Relaxed structures from a DFT study of gaseous AlMe(NCO); name: (isocyanato)(methyl)aluminium

They can include metastable forms and fragments. An ion may have rearranged or come apart. Learned potentials proposed many of the starting structures.

The neutral form of AlMe(NCO) (1 Al, 2 C, 3 H, 1 N and 1 O atoms, doublet), relaxed in ωB97X-D3(BJ):
8
pbc="F F F"
Al 0.53 0.818 0.443
C 0.653 0.534 -1.493
H -0.354 0.574 -1.922
H 1.052 -0.468 -1.68
H 1.282 1.264 -2.004
O -1.612 -1.454 3.102
C -1.055 -0.906 2.232
N -0.495 -0.363 1.321

The cation of AlMe(NCO) (1 Al, 2 C, 3 H, 1 N and 1 O atoms, charge +1, singlet), relaxed in ωB97X-D3(BJ):
8
pbc="F F F"
Al -0.004 -0.002 0.008
C 0.643 0.46 -1.719
H -0.168 0.884 -2.316
H 1.028 -0.432 -2.219
H 1.446 1.196 -1.628
O -1.379 -0.987 3.687
C -0.99 -0.708 2.647
N -0.576 -0.412 1.539

The anion of AlMe(NCO) (1 Al, 2 C, 3 H, 1 N and 1 O atoms, charge -1, singlet), relaxed in ωB97X-D3(BJ):
8
pbc="F F F"
Al 0.987 0.916 0.564
C 0.596 0.502 -1.391
H -0.454 0.738 -1.625
H 0.727 -0.574 -1.584
H 1.233 1.054 -2.092
O -1.711 -1.481 2.813
C -1.025 -0.875 2.045
N -0.353 -0.28 1.269
